Relaxed surfaces of Ni6O7 (P-1)

Miller indices refer to the conventional cell with roughly a = 5.1 Å, b = 5.8 Å, c = 8.9 Å, alpha = 89.9°, beta = 83.8°, gamma = 73.2°. A slab's termination, or an adsorbate's site, needn't be the most stable one. Unless it was free, the lattice is the bulk crystal's, which may come from another functional.

A (104) slab with O added as an adsorbate (48 Ni and 57 O atoms, net moment 2 μB), relaxed in r2SCAN with the first 52 atoms held:
105
Lattice="5.7767 0 0 -0.0066 20.2384 0 0 0 20.491" pbc="T T F"
O 0.061 8.758 5.645
O 0.122 17.392 5.659
Ni 1.469 13.05 5.814
Ni 1.46 1.485 5.894
O 0.191 3.108 5.948
O 2.757 3.096 5.894
Ni 4.36 4.316 5.88
Ni 1.482 4.44 5.887
O 0.073 5.806 5.91
O 2.887 5.803 5.86
Ni 1.447 7.317 5.936
Ni 4.428 7.36 5.936
O 2.874 8.752 5.91
Ni 1.438 10.099 5.934
Ni 4.373 10.232 5.888
O 0.179 11.446 5.935
O 2.733 11.429 5.856
O 0.169 14.675 5.931
O 2.745 14.693 5.858
Ni 4.375 15.883 5.928
Ni 1.439 16.008 5.94
O 0.172 20.083 5.938
O 2.812 17.388 5.953
Ni 1.439 18.753 5.983
Ni 4.405 18.811 5.963
O 2.762 20.092 6.064
O 1.589 13.048 7.807
Ni 0.016 0 7.934
Ni 2.902 0.033 7.945
O 1.519 1.454 7.94
Ni 2.922 2.947 7.936
O 4.33 4.444 7.937
O 1.563 4.48 7.892
O 4.252 7.138 7.891
Ni 2.955 8.741 7.943
O 4.251 10.338 7.892
Ni 0.046 11.587 7.936
Ni 2.924 11.656 7.913
Ni 2.919 14.433 7.911
Ni 0.037 14.488 7.938
O 4.235 15.776 7.921
Ni 0.076 2.966 7.952
Ni 2.929 5.812 7.961
Ni 0.061 5.887 7.979
O 1.629 7.164 7.98
O 1.618 10.303 8.016
O 1.612 15.776 8.007
Ni 2.913 17.379 7.989
O 1.506 18.845 8.038
O 4.24 18.932 7.967
O 4.252 13.05 8.061
O 4.408 1.508 8.158
O 2.915 0.027 9.833
O 3.061 8.724 9.933
Ni 4.421 1.503 10.045
O 3.076 2.842 10.024
O 0.033 2.929 9.953
Ni 4.404 4.397 9.999
O 5.707 5.997 9.982
Ni 1.496 7.296 10.049
O 5.703 11.475 9.972
Ni 4.361 13.031 10.044
O 5.686 14.61 10.011
Ni 1.477 15.887 10.011
Ni 4.386 15.961 10.03
Ni 1.463 18.808 10.038
O 0.028 0.082 10.052
Ni 1.53 1.536 10.056
O 3.085 6.005 10.064
Ni 4.401 7.348 10.099
Ni 4.397 10.111 10.096
Ni 1.489 10.178 10.051
O 3.07 11.428 10.093
O 3.063 14.636 10.1
O 2.985 17.33 10.054
O 5.752 17.294 10.1
Ni 4.394 18.827 10.055
O 5.724 8.727 10.296
O 4.555 1.683 11.928
Ni 0.099 3.022 12.006
Ni 2.911 2.958 12.029
O 4.5 4.388 12.034
Ni 0.094 5.77 12.045
O 1.373 7.091 12.027
O 1.362 10.339 12.026
Ni 0.095 11.676 12.05
O 1.346 18.666 12.043
Ni 0.085 0.05 12.098
O 1.366 1.693 12.051
Ni 2.926 5.872 12.054
O 4.547 7.067 12.114
O 4.56 10.362 12.116
Ni 2.93 11.56 12.097
O 4.435 13.019 12.077
Ni 2.886 14.422 12.056
Ni 0.088 14.458 12.054
O 1.464 15.966 12.081
O 4.426 15.97 12.132
Ni 0.056 17.334 12.104
Ni 2.955 17.46 12.113
O 4.557 18.678 12.097
O 1.415 4.389 12.325
O 1.474 13.013 12.335
Ni 0.053 8.727 12.411
O 0.123 8.71 14.089

A (104) slab with O added as an adsorbate (48 Ni and 57 O atoms), relaxed in r2SCAN with the first 52 atoms held:
105
Lattice="5.7767 0 0 -0.0066 20.2384 0 0 0 20.491" pbc="T T F"
O 0.061 8.758 5.645
O 0.122 17.392 5.659
Ni 1.469 13.05 5.814
Ni 1.46 1.485 5.894
O 0.191 3.108 5.948
O 2.757 3.096 5.894
Ni 4.36 4.316 5.88
Ni 1.482 4.44 5.887
O 0.073 5.806 5.91
O 2.887 5.803 5.86
Ni 1.447 7.317 5.936
Ni 4.428 7.36 5.936
O 2.874 8.752 5.91
Ni 1.438 10.099 5.934
Ni 4.373 10.232 5.888
O 0.179 11.446 5.935
O 2.733 11.429 5.856
O 0.169 14.675 5.931
O 2.745 14.693 5.858
Ni 4.375 15.883 5.928
Ni 1.439 16.008 5.94
O 0.172 20.083 5.938
O 2.812 17.388 5.953
Ni 1.439 18.753 5.983
Ni 4.405 18.811 5.963
O 2.762 20.092 6.064
O 1.589 13.048 7.807
Ni 0.016 0 7.934
Ni 2.902 0.033 7.945
O 1.519 1.454 7.94
Ni 2.922 2.947 7.936
O 4.33 4.444 7.937
O 1.563 4.48 7.892
O 4.252 7.138 7.891
Ni 2.955 8.741 7.943
O 4.251 10.338 7.892
Ni 0.046 11.587 7.936
Ni 2.924 11.656 7.913
Ni 2.919 14.433 7.911
Ni 0.037 14.488 7.938
O 4.235 15.776 7.921
Ni 0.076 2.966 7.952
Ni 2.929 5.812 7.961
Ni 0.061 5.887 7.979
O 1.629 7.164 7.98
O 1.618 10.303 8.016
O 1.612 15.776 8.007
Ni 2.913 17.379 7.989
O 1.506 18.845 8.038
O 4.24 18.932 7.967
O 4.252 13.05 8.061
O 4.408 1.508 8.158
O 2.92 0.025 9.83
O 3.055 8.729 9.942
O 0.033 0.066 10.039
Ni 4.412 1.482 10.037
O 3.058 2.826 10.025
O 0.019 2.908 9.955
Ni 4.38 4.371 10
O 5.673 5.989 10
O 5.725 11.483 9.967
Ni 4.38 13.05 10.042
O 5.702 14.625 10.007
Ni 1.491 15.896 10.009
Ni 4.399 15.972 10.023
Ni 1.469 18.806 10.036
Ni 1.521 1.519 10.05
O 3.053 5.991 10.06
Ni 1.473 7.297 10.078
Ni 4.373 7.342 10.07
Ni 4.408 10.128 10.121
Ni 1.515 10.209 10.056
O 3.095 11.454 10.093
O 3.077 14.648 10.097
O 2.996 17.335 10.051
O 5.766 17.303 10.096
Ni 4.399 18.824 10.05
O 5.702 8.714 10.302
O 4.536 1.618 11.917
Ni 2.901 2.873 12.044
Ni 0.071 2.954 12.01
O 4.458 4.285 12.033
Ni 0.044 5.679 12.049
Ni 2.757 5.717 12.034
O 1.441 10.408 12.04
Ni 0.168 11.769 12.035
O 1.359 18.674 12.043
Ni 0.084 0.026 12.096
O 1.353 1.638 12.054
O 4.37 6.874 12.107
O 1.309 7.068 12.065
Ni 3.008 11.61 12.106
O 4.482 13.083 12.072
Ni 0.126 14.502 12.058
Ni 2.933 14.467 12.06
O 1.485 16 12.082
O 4.443 15.99 12.131
Ni 0.071 17.345 12.103
Ni 2.968 17.475 12.112
O 4.565 18.681 12.096
O 4.653 10.466 12.156
O 1.392 4.302 12.35
Ni 0.208 8.88 12.32
O 1.536 13.089 12.352
O 4.565 7.866 13.056

A (104) slab (48 Ni and 56 O atoms), relaxed in r2SCAN with the first 52 atoms held:
104
Lattice="5.7767 0 0 -0.0066 20.2384 0 0 0 20.491" pbc="T T F"
O 0.061 8.758 5.645
O 0.122 17.392 5.659
Ni 1.469 13.05 5.814
Ni 1.46 1.485 5.894
O 0.191 3.108 5.948
O 2.757 3.096 5.894
Ni 4.36 4.316 5.88
Ni 1.482 4.44 5.887
O 0.073 5.806 5.91
O 2.887 5.803 5.86
Ni 1.447 7.317 5.936
Ni 4.428 7.36 5.936
O 2.874 8.752 5.91
Ni 1.438 10.099 5.934
Ni 4.373 10.232 5.888
O 0.179 11.446 5.935
O 2.733 11.429 5.856
O 0.169 14.675 5.931
O 2.745 14.693 5.858
Ni 4.375 15.883 5.928
Ni 1.439 16.008 5.94
O 0.172 20.083 5.938
O 2.812 17.388 5.953
Ni 1.439 18.753 5.983
Ni 4.405 18.811 5.963
O 2.762 20.092 6.064
O 1.589 13.048 7.807
Ni 0.016 0 7.934
Ni 2.902 0.033 7.945
O 1.519 1.454 7.94
Ni 2.922 2.947 7.936
O 4.33 4.444 7.937
O 1.563 4.48 7.892
O 4.252 7.138 7.891
Ni 2.955 8.741 7.943
O 4.251 10.338 7.892
Ni 0.046 11.587 7.936
Ni 2.924 11.656 7.913
Ni 2.919 14.433 7.911
Ni 0.037 14.488 7.938
O 4.235 15.776 7.921
Ni 0.076 2.966 7.952
Ni 2.929 5.812 7.961
Ni 0.061 5.887 7.979
O 1.629 7.164 7.98
O 1.618 10.303 8.016
O 1.612 15.776 8.007
Ni 2.913 17.379 7.989
O 1.506 18.845 8.038
O 4.24 18.932 7.967
O 4.252 13.05 8.061
O 4.408 1.508 8.158
O 2.916 0.027 9.833
O 3.064 8.724 9.933
Ni 4.421 1.502 10.046
O 3.077 2.841 10.024
O 0.034 2.928 9.953
Ni 4.403 4.395 10.003
O 5.704 5.999 9.984
O 5.698 11.471 9.975
Ni 4.361 13.034 10.048
O 5.687 14.611 10.011
Ni 1.479 15.888 10.012
Ni 4.387 15.963 10.03
Ni 1.464 18.809 10.039
O 0.028 0.082 10.051
Ni 1.531 1.535 10.057
O 3.081 5.999 10.071
Ni 1.502 7.286 10.055
Ni 4.397 7.341 10.082
Ni 4.392 10.119 10.079
Ni 1.494 10.188 10.056
O 3.065 11.437 10.099
O 3.064 14.637 10.1
O 2.987 17.331 10.054
O 5.754 17.295 10.099
Ni 4.395 18.828 10.055
O 5.726 8.727 10.189
O 4.555 1.681 11.928
Ni 0.101 3.02 12.008
Ni 2.912 2.961 12.03
O 4.504 4.385 12.038
O 1.349 18.667 12.043
Ni 0.087 0.05 12.097
O 1.368 1.69 12.053
Ni 0.1 5.766 12.052
Ni 2.939 5.888 12.063
O 1.37 7.099 12.061
O 4.569 7.08 12.135
O 1.36 10.329 12.057
O 4.582 10.347 12.137
Ni 2.943 11.545 12.104
Ni 0.1 11.676 12.057
O 4.441 13.024 12.08
Ni 2.889 14.417 12.056
Ni 0.093 14.459 12.056
O 1.467 15.969 12.082
O 4.429 15.972 12.132
Ni 0.058 17.335 12.104
Ni 2.957 17.459 12.112
O 4.559 18.679 12.098
Ni 0.067 8.725 12.181
O 1.419 4.382 12.332
O 1.479 13.019 12.346
